Relaxed structures: Imma Ca3GeO(121) on R-3 Y6WO12(01-12)

1 cell of Ca3GeO(121) on 1 of Y6WO12(01-12), with [1-11] along [01-1-1]; the film is strained by +3.5% and −3.4% in the plane and +0.2% along its normal. The learned potential PET-MAD placed the film on the substrate, for up to three pairs of terminations. DFT then relaxed up to 6 Å on each side of the interface, with the rest of the substrate held and the rest of the film rigid, and the same atoms of each slab alone.

The interface (42 Ca, 14 Ge, 74 O, 5 W and 30 Y atoms), relaxed in r2SCAN+rVV10:
165
Lattice="6.4185 0 0 0 9.7368 0 0 0 57.6" pbc="T T F"
Y 4.757 5.492 7.113
O 5.141 3.493 7.364
O 2.298 8.449 7.757
O 2.605 1.571 8.05
O 6.058 6.76 7.982
Y 0.389 2.398 8.316
O 3.641 5.606 8.853
Y 1.548 6.46 8.923
W 2.592 9.689 9.037
O 1.448 4.049 9.127
O 4.447 9.332 9.19
Y 3.52 3.224 9.424
O 0.802 0.462 9.501
O 5.582 2.84 10.047
Y 4.769 7.244 10.073
O 2.404 8.078 10.291
O 3.182 1.252 10.643
O 0.284 6.129 10.669
Y 5.463 0.798 11.008
Y 0.582 4.056 11.353
O 2.951 3.86 11.643
O 5.742 8.454 11.617
O 3.769 6.449 12.109
Y 1.265 7.478 12.193
O 0.52 2.073 12.278
Y 2.526 1.447 12.881
O 5.376 4.354 13.018
O 4.63 0.777 13.093
W 3.518 4.868 13.188
O 2.406 8.96 13.283
O 1.66 5.382 13.357
Y 4.51 8.29 13.495
O 0.095 7.718 14.131
Y 5.769 2.277 14.189
O 3.3 3.273 14.261
O 4.08 5.95 14.691
O 1.274 1.242 14.781
Y 0.039 5.698 15.047
Y 1.545 8.907 15.398
O 0.31 3.626 15.664
O 3.923 8.655 15.754
O 4.702 1.595 16.184
Y 2.234 2.592 16.257
O 1.489 6.888 16.314
Y 3.493 6.315 16.951
O 6.343 9.223 17.088
O 5.596 5.646 17.163
W 4.485 0 17.257
O 2.627 0.514 17.427
O 3.373 4.091 17.352
Y 5.477 3.422 17.564
O 1.062 2.849 18.201
Y 0.318 7.145 18.258
O 4.267 8.141 18.331
O 5.047 1.081 18.761
O 2.241 6.111 18.851
Y 1.006 0.83 19.117
Y 2.512 4.038 19.468
O 1.277 8.495 19.734
O 4.889 3.787 19.824
O 5.669 6.464 20.253
Y 3.2 7.46 20.326
O 2.456 2.019 20.384
Y 4.46 1.447 21.02
O 0.145 0.777 21.232
O 0.891 4.354 21.157
W 5.452 4.868 21.327
O 4.34 8.96 21.422
O 3.594 5.382 21.497
Y 0.025 8.29 21.634
O 2.028 7.668 22.231
Y 1.252 2.264 22.349
O 5.196 3.298 22.422
O 6.105 5.904 22.894
O 3.215 1.291 22.982
Y 1.999 5.627 23.038
Y 3.452 8.893 23.481
O 5.709 8.565 23.794
O 2.078 3.627 23.951
O 6.319 1.594 24.318
O 3.331 6.787 24.411
Y 4.118 2.644 24.485
O 1.735 9.215 24.898
Y 5.354 6.419 25.027
W 6.355 9.667 25.334
O 5.288 4.235 25.733
O 4.511 9.656 25.844
Y 0.9 3.145 25.862
O 1.569 5.353 26.332
Y 2.295 7.455 26.344
O 0.081 7.909 26.278
O 3.01 2.638 26.376
O 0.49 0.93 26.787
O 4.281 6.607 26.996
Y 3.454 4.577 27.44
Ca 2.578 1 27.887
Ca 0.056 5.614 28.043
Ca 5.134 8.585 28.063
O 4.74 4.959 29.31
Ge 1.623 7.904 29.329
O 4.609 0.597 29.372
Ge 1.518 3.258 29.448
Ca 4.927 2.78 29.832
Ca 3.077 5.632 30.732
Ca 0.047 0.212 30.803
Ca 3.298 0.086 31.098
Ca 6.227 5.527 31.171
Ca 1.572 2.907 32.446
O 1.556 0.432 32.641
O 1.582 5.397 32.658
Ge 4.797 2.878 32.798
Ge 4.805 7.738 32.763
Ca 1.604 7.765 32.889
Ca 6.212 0.505 34.136
Ca 3.351 5.175 34.139
Ca 3.005 0.651 34.492
Ca 0.144 5.316 34.495
Ca 4.691 7.785 35.838
O 4.779 0.482 35.98
Ge 1.58 2.924 35.986
O 4.779 5.351 35.98
Ge 1.559 7.778 35.974
Ca 4.866 2.919 36.122
Ca 0.134 0.318 37.469
Ca 2.995 5.385 37.465
Ca 3.344 0.459 37.824
Ca 6.206 5.531 37.822
Ca 1.474 2.929 39.168
O 1.561 0.494 39.309
Ge 4.759 2.921 39.303
O 1.561 5.362 39.309
Ge 4.781 7.804 39.315
Ca 1.648 7.798 39.452
Ca 6.196 0.528 40.795
Ca 3.334 5.197 40.798
Ca 2.989 0.674 41.151
Ca 0.127 5.339 41.154
Ca 4.675 7.808 42.498
O 4.762 0.505 42.639
Ge 1.563 2.947 42.645
O 4.762 5.374 42.639
Ge 1.542 7.8 42.633
Ca 4.849 2.941 42.782
Ca 0.117 0.34 44.128
Ca 2.978 5.408 44.124
Ca 3.328 0.482 44.483
Ca 6.189 5.554 44.481
O 1.582 0.505 45.939
Ca 1.481 2.954 45.877
O 1.518 5.403 45.94
Ge 4.745 2.95 45.962
Ge 4.768 7.835 45.972
Ca 1.619 7.824 46.067
Ca 6.197 0.536 47.336
Ca 3.313 5.285 47.343
Ca 3.038 0.603 47.907
Ca 0.06 5.409 47.906
Ge 1.552 2.984 49.153
Ca 4.736 7.843 49.226
Ge 1.547 7.853 49.181
O 5.016 0.552 49.271
Ca 4.791 2.971 49.287
O 4.514 5.392 49.268
Ca 0.516 0.541 50.484
Ca 2.594 5.419 50.485

The strained slab of Imma Ca3GeO(121) alone (42 Ca, 14 Ge and 14 O atoms), relaxed in r2SCAN+rVV10:
70
Lattice="6.4185 0 0 0 9.7368 0 0 0 35.84" pbc="T T F"
Ca 2.607 0.461 6.737
Ca 0.516 5.319 6.738
Ca 4.757 7.758 7.939
O 4.522 0.445 7.964
Ca 4.783 2.889 7.999
O 5.019 5.33 7.966
Ge 1.562 2.887 8.057
Ge 1.562 7.754 8.07
Ca 0.068 0.41 9.318
Ca 3.058 5.338 9.322
Ca 3.329 0.436 9.874
Ca 6.216 5.401 9.872
Ca 1.507 2.899 11.178
O 1.529 0.48 11.282
Ge 4.763 2.885 11.258
O 1.598 5.319 11.281
Ge 4.785 7.761 11.264
Ca 1.615 7.768 11.358
Ca 6.202 0.501 12.746
Ca 3.341 5.17 12.75
Ca 2.995 0.647 13.103
Ca 0.133 5.312 13.106
Ca 4.681 7.781 14.449
O 4.769 0.478 14.591
Ge 1.57 2.92 14.597
O 4.769 5.347 14.591
Ge 1.548 7.773 14.584
Ca 4.856 2.914 14.733
Ca 0.123 0.313 16.08
Ca 2.985 5.381 16.076
Ca 3.334 0.455 16.435
Ca 6.196 5.526 16.432
Ca 1.464 2.924 17.779
O 1.551 0.49 17.92
Ge 4.749 2.916 17.914
O 1.551 5.358 17.92
Ge 4.771 7.8 17.926
Ca 1.638 7.794 18.063
Ca 6.185 0.524 19.406
Ca 3.324 5.193 19.409
Ca 2.978 0.669 19.762
Ca 0.117 5.335 19.765
Ca 4.664 7.804 21.108
O 4.752 0.501 21.25
O 4.752 5.37 21.25
Ge 1.532 7.796 21.244
Ge 1.553 2.943 21.256
Ca 4.839 2.937 21.392
Ca 0.106 0.336 22.739
Ca 2.968 5.404 22.735
Ca 3.317 0.478 23.094
Ca 6.179 5.549 23.091
Ca 1.471 2.949 24.488
O 1.572 0.501 24.55
Ge 4.735 2.946 24.573
O 1.507 5.399 24.551
Ge 4.758 7.83 24.582
Ca 1.608 7.819 24.678
Ca 6.186 0.531 25.947
Ca 3.303 5.281 25.954
Ca 3.027 0.598 26.518
Ca 0.049 5.404 26.517
Ge 1.542 2.98 27.764
Ge 1.537 7.848 27.791
Ca 4.726 7.839 27.836
O 5.006 0.548 27.882
Ca 4.781 2.967 27.898
O 4.503 5.388 27.879
Ca 0.505 0.537 29.095
Ca 2.584 5.415 29.096

The interface (42 Ca, 14 Ge, 74 O, 5 W and 30 Y atoms), relaxed in r2SCAN+rVV10:
165
Lattice="6.4185 0 0 0 9.7368 0 0 0 57.6" pbc="T T F"
O 6.116 1.258 6.89
Y 6.283 9.087 7.71
O 2.111 8.631 7.918
O 2.733 1.651 8.425
Y 0.535 2.374 8.4
O 6.152 7.045 8.373
Y 1.646 6.368 9.113
O 4.524 9.268 9.177
O 3.716 5.506 9.324
W 2.695 9.717 9.32
O 1.423 4.129 9.352
O 0.73 0.428 9.547
Y 3.487 3.418 9.773
O 5.558 2.807 10.094
Y 4.873 7.079 10.203
O 2.448 8.135 10.455
O 3.169 1.045 10.904
O 0.381 6.11 10.912
Y 5.491 0.79 11.202
Y 0.536 4.03 11.502
O 5.745 8.457 11.802
O 2.902 3.747 11.908
O 3.763 6.407 12.326
O 0.501 2.033 12.436
Y 1.268 7.479 12.403
Y 2.526 1.447 13.096
O 5.376 4.354 13.233
O 4.63 0.777 13.308
W 3.518 4.868 13.403
O 2.406 8.96 13.498
O 1.66 5.382 13.572
Y 4.51 8.29 13.71
O 0.095 7.718 14.346
Y 5.769 2.277 14.403
O 3.3 3.273 14.476
O 4.08 5.95 14.906
O 1.274 1.242 14.996
Y 0.039 5.698 15.262
Y 1.545 8.907 15.613
O 0.31 3.626 15.879
O 3.923 8.655 15.969
O 4.702 1.595 16.399
Y 2.234 2.592 16.471
O 1.489 6.888 16.529
Y 3.493 6.315 17.165
O 6.343 9.223 17.303
O 5.596 5.646 17.377
W 4.485 0 17.472
O 2.627 0.514 17.642
O 3.373 4.091 17.567
Y 5.477 3.422 17.779
O 1.062 2.849 18.416
Y 0.318 7.145 18.473
O 4.267 8.141 18.546
O 5.047 1.081 18.975
O 2.241 6.111 19.065
Y 1.006 0.83 19.331
Y 2.512 4.038 19.682
O 1.277 8.495 19.949
O 4.889 3.787 20.039
O 5.669 6.464 20.468
Y 3.2 7.46 20.541
O 2.456 2.019 20.598
Y 4.46 1.447 21.235
O 0.145 0.777 21.447
O 0.891 4.354 21.372
W 5.452 4.868 21.542
O 4.34 8.96 21.637
O 3.594 5.382 21.711
Y 0.025 8.29 21.849
Y 1.286 2.279 22.527
O 2.046 7.711 22.516
O 5.237 3.293 22.645
O 6.056 5.993 23.057
O 3.217 1.261 23.153
Y 1.984 5.697 23.39
Y 3.471 8.924 23.766
O 2.236 3.625 24.02
O 5.782 8.674 24.044
O 0.13 1.672 24.541
Y 4.184 2.619 24.653
O 3.398 6.901 24.866
Y 5.456 6.275 25.202
O 1.798 9.267 25.372
W 6.356 0.013 25.531
O 1.102 5.593 25.489
O 4.461 0.447 25.756
Y 1.001 3.437 25.857
O 5.286 4.151 25.865
O 2.942 2.798 26.531
O 6.241 7.978 26.536
Y 2.04 7.201 26.628
O 0.426 1.054 27.121
Y 2.702 0.762 27.221
Ca 4.436 3.725 28.021
O 2.779 8.551 28.03
Ca 4.949 8.39 28.347
Ca 0.152 1.313 29.481
O 0.091 3.648 29.553
Ge 3.489 5.929 29.62
Ca 0.217 5.997 29.847
O 0.163 8.45 29.784
Ge 3.643 1.359 29.893
Ca 2.255 8.562 30.414
Ca 1.895 3.535 31.058
Ca 5.066 3.593 31.289
Ca 5.384 8.653 31.619
Ca 3.289 6.125 32.716
Ca 3.359 1.185 32.946
O 3.387 3.685 32.903
O 3.413 8.506 32.894
Ge 0.22 1.338 32.982
Ge 0.168 6.062 32.963
Ca 5.142 3.817 34.358
Ca 1.585 8.486 34.355
Ca 1.935 3.675 34.714
Ca 4.796 8.34 34.711
Ca 0.064 1.206 36.058
Ge 3.349 1.214 36.193
O 0.151 3.64 36.199
Ge 3.371 6.067 36.205
O 0.151 8.509 36.199
Ca 0.238 6.073 36.342
Ca 4.786 3.606 37.684
Ca 1.924 8.674 37.688
Ca 1.579 3.46 38.041
Ca 5.135 8.532 38.043
Ca 3.265 6.063 39.387
Ge 0.154 1.187 39.534
O 3.352 3.629 39.529
Ge 0.132 6.071 39.522
O 3.352 8.497 39.528
Ca 3.439 1.193 39.671
Ca 5.125 3.794 41.018
Ca 1.568 8.463 41.014
Ca 1.918 3.652 41.373
Ca 4.78 8.317 41.37
Ca 0.047 1.183 42.717
Ge 3.333 1.191 42.852
O 0.135 3.617 42.858
Ge 3.354 6.044 42.864
O 0.135 8.486 42.858
Ca 0.222 6.05 43.001
Ca 4.769 3.583 44.343
Ca 1.908 8.651 44.347
Ca 1.562 3.437 44.7
Ca 5.119 8.509 44.703
Ca 3.272 6.038 46.096
Ge 0.14 1.157 46.191
O 3.308 3.588 46.159
Ge 0.117 6.041 46.182
O 3.373 8.486 46.158
Ca 3.41 1.167 46.286
Ca 5.104 3.706 47.563
Ca 1.569 8.456 47.555
Ca 1.851 3.582 48.125
Ca 4.829 8.389 48.126
Ca 0.109 1.148 49.445
Ge 3.338 1.139 49.4
Ge 3.343 6.007 49.372
O 6.305 3.599 49.487
Ca 0.164 6.02 49.506
O 0.389 8.439 49.491
Ca 4.385 3.572 50.704
Ca 2.307 8.45 50.703

The interface (42 Ca, 14 Ge, 74 O, 5 W and 30 Y atoms), relaxed in r2SCAN+rVV10:
165
Lattice="6.4185 0 0 0 9.7368 0 0 0 57.6" pbc="T T F"
O 6.116 1.258 6.846
Y 6.283 9.087 7.666
O 2.111 8.631 7.874
O 6.152 7.045 8.329
O 2.733 1.651 8.381
Y 0.535 2.374 8.356
Y 1.646 6.368 9.069
O 4.524 9.268 9.132
O 1.423 4.129 9.308
O 3.716 5.506 9.279
W 2.695 9.717 9.275
O 0.73 0.428 9.503
Y 3.487 3.418 9.729
O 5.558 2.807 10.05
Y 4.873 7.079 10.159
O 2.448 8.135 10.41
O 3.169 1.045 10.86
O 0.381 6.11 10.868
Y 5.491 0.79 11.158
Y 0.536 4.03 11.458
O 5.745 8.457 11.757
O 2.902 3.747 11.864
O 3.763 6.407 12.282
O 0.501 2.033 12.391
Y 1.268 7.479 12.358
Y 2.526 1.447 13.052
O 5.376 4.354 13.189
O 4.63 0.777 13.264
W 3.518 4.868 13.359
O 1.66 5.382 13.528
O 2.406 8.96 13.453
Y 4.51 8.29 13.665
O 0.095 7.718 14.302
Y 5.769 2.277 14.359
O 3.3 3.273 14.432
O 4.08 5.95 14.862
O 1.274 1.242 14.952
Y 0.039 5.698 15.218
Y 1.545 8.907 15.569
O 0.31 3.626 15.835
O 3.923 8.655 15.925
O 4.702 1.595 16.355
Y 2.234 2.592 16.427
O 1.489 6.888 16.485
Y 3.493 6.315 17.121
O 5.596 5.646 17.333
O 6.343 9.223 17.258
W 4.485 0 17.428
O 3.373 4.091 17.523
O 2.627 0.514 17.598
Y 5.477 3.422 17.735
O 1.062 2.849 18.371
Y 0.318 7.145 18.429
O 4.267 8.141 18.502
O 5.047 1.081 18.931
O 2.241 6.111 19.021
Y 1.006 0.83 19.287
Y 2.512 4.038 19.638
O 1.277 8.495 19.904
O 4.889 3.787 19.994
O 5.669 6.464 20.424
Y 3.2 7.46 20.497
O 2.456 2.019 20.554
Y 4.46 1.447 21.191
O 0.891 4.354 21.328
O 0.145 0.777 21.403
W 5.452 4.868 21.497
O 4.34 8.96 21.592
O 3.594 5.382 21.667
Y 0.025 8.29 21.805
Y 1.287 2.279 22.483
O 2.046 7.71 22.473
O 5.235 3.297 22.603
O 6.056 5.995 23.013
O 3.219 1.261 23.112
Y 1.984 5.696 23.347
Y 3.471 8.923 23.722
O 2.24 3.624 23.976
O 5.78 8.685 23.99
O 0.124 1.676 24.49
Y 4.186 2.618 24.616
O 3.396 6.903 24.828
Y 5.453 6.263 25.157
O 1.796 9.276 25.327
O 1.102 5.588 25.441
W 6.358 0.016 25.477
O 4.463 0.437 25.724
Y 1.004 3.433 25.812
O 5.29 4.146 25.83
O 2.948 2.802 26.494
O 6.246 7.972 26.471
Y 2.032 7.194 26.591
O 0.427 1.074 27.07
Y 2.694 0.768 27.181
Ca 4.455 3.717 28.006
O 2.764 8.556 27.984
Ca 4.938 8.397 28.251
Ca 0.141 1.334 29.423
O 0.062 3.648 29.535
Ge 3.479 5.943 29.56
O 0.149 8.447 29.693
Ca 0.145 5.994 29.827
Ge 3.639 1.347 29.86
Ca 2.218 8.545 30.375
Ca 1.958 3.577 30.874
Ca 5.117 3.549 31.408
Ca 5.314 8.71 31.448
Ca 3.325 6.13 32.668
O 3.405 8.504 32.832
Ca 3.191 1.165 32.901
O 3.298 3.678 32.862
Ge 0.104 6.076 32.926
Ge 0.128 1.294 32.967
Ca 1.534 3.811 34.33
Ca 5.091 8.48 34.327
Ca 4.742 3.669 34.686
Ca 1.88 8.335 34.683
Ca 0.194 1.2 36.029
Ge 3.327 1.208 36.164
O 0.106 3.634 36.17
Ge 3.305 6.061 36.176
O 0.106 8.503 36.171
Ca 0.019 6.067 36.313
Ca 1.891 3.6 37.656
Ca 4.752 8.668 37.66
Ca 5.098 3.455 38.012
Ca 1.541 8.526 38.015
Ca 3.412 6.057 39.359
Ge 0.104 1.181 39.506
O 3.324 3.623 39.5
Ge 0.126 6.065 39.494
O 3.324 8.491 39.5
Ca 3.237 1.187 39.643
Ca 1.551 3.788 40.989
Ca 5.108 8.457 40.986
Ca 4.759 3.647 41.345
Ca 1.897 8.312 41.342
Ca 0.211 1.177 42.688
Ge 3.344 1.185 42.824
O 0.123 3.611 42.83
Ge 3.322 6.038 42.836
O 0.123 8.48 42.83
Ca 0.036 6.044 42.972
Ca 1.907 3.577 44.315
Ca 4.769 8.645 44.319
Ca 5.114 3.432 44.672
Ca 1.558 8.504 44.674
Ca 3.417 6.037 46.029
O 3.334 3.594 46.128
O 3.337 8.474 46.126
Ge 0.111 1.137 46.188
Ge 0.145 6.006 46.184
Ca 3.254 1.169 46.261
Ca 4.977 3.64 47.721
Ca 1.706 8.293 47.725
Ca 1.731 3.711 47.941
Ca 4.952 8.481 47.934
Ge 3.348 1.17 49.349
Ge 3.34 6.04 49.343
Ca 0.177 1.174 49.477
O 6.252 3.626 49.556
Ca 0.077 6.046 49.619
O 0.418 8.457 49.551
Ca 4.291 3.57 50.746
Ca 2.385 8.49 50.741

The strained slab of Imma Ca3GeO(121) alone (42 Ca, 14 Ge and 14 O atoms), relaxed in r2SCAN+rVV10:
70
Lattice="6.4185 0 0 0 9.7368 0 0 0 35.84" pbc="T T F"
Ca 4.492 3.66 6.731
Ca 4.449 8.521 6.668
Ca 0.275 1.209 7.876
O 6.378 8.54 7.919
O 6.395 3.64 7.962
Ca 0.192 6.103 7.991
Ge 3.469 1.214 8.081
Ge 3.447 6.103 8.056
Ca 1.918 3.65 9.292
Ca 1.813 8.521 9.451
Ca 5.048 8.641 9.712
Ca 5.162 3.553 9.867
Ge 0.169 6.124 11.243
Ca 3.385 6.08 11.171
Ge 0.15 1.198 11.265
O 3.322 3.66 11.273
O 3.351 8.509 11.277
Ca 3.234 1.217 11.371
Ca 1.559 3.815 12.748
Ca 5.116 8.484 12.744
Ca 4.766 3.673 13.103
Ca 1.904 8.338 13.1
Ca 0.218 1.204 14.447
Ge 3.351 1.212 14.582
O 0.131 3.638 14.588
Ge 3.33 6.065 14.594
O 0.131 8.507 14.588
Ca 0.044 6.071 14.731
Ca 1.915 3.604 16.073
Ca 4.776 8.672 16.077
Ca 5.122 3.458 16.43
Ca 1.565 8.53 16.433
Ca 3.436 6.061 17.776
Ge 0.129 1.185 17.923
O 3.348 3.627 17.918
Ge 0.15 6.069 17.911
O 3.348 8.495 17.917
Ca 3.261 1.191 18.06
Ca 1.575 3.792 19.407
Ca 5.133 8.461 19.403
Ca 4.783 3.65 19.762
Ca 1.921 8.316 19.759
Ca 0.235 1.181 21.106
Ge 3.368 1.189 21.241
O 0.148 3.615 21.247
O 0.148 8.484 21.247
Ge 3.346 6.042 21.253
Ca 0.061 6.048 21.39
Ca 1.932 3.581 22.733
Ca 4.793 8.649 22.736
Ca 5.139 3.436 23.089
Ca 1.582 8.507 23.092
Ca 3.441 6.041 24.447
O 3.358 3.598 24.545
O 3.362 8.478 24.544
Ge 0.136 1.14 24.605
Ge 0.169 6.01 24.602
Ca 3.278 1.173 24.679
Ca 5.001 3.644 26.138
Ca 1.731 8.297 26.143
Ca 1.756 3.715 26.358
Ca 4.976 8.485 26.352
Ge 3.372 1.173 27.767
Ge 3.365 6.044 27.76
Ca 0.201 1.178 27.894
O 6.276 3.629 27.973
Ca 0.101 6.05 28.036
O 0.443 8.461 27.968
Ca 4.315 3.574 29.163
Ca 2.409 8.494 29.158
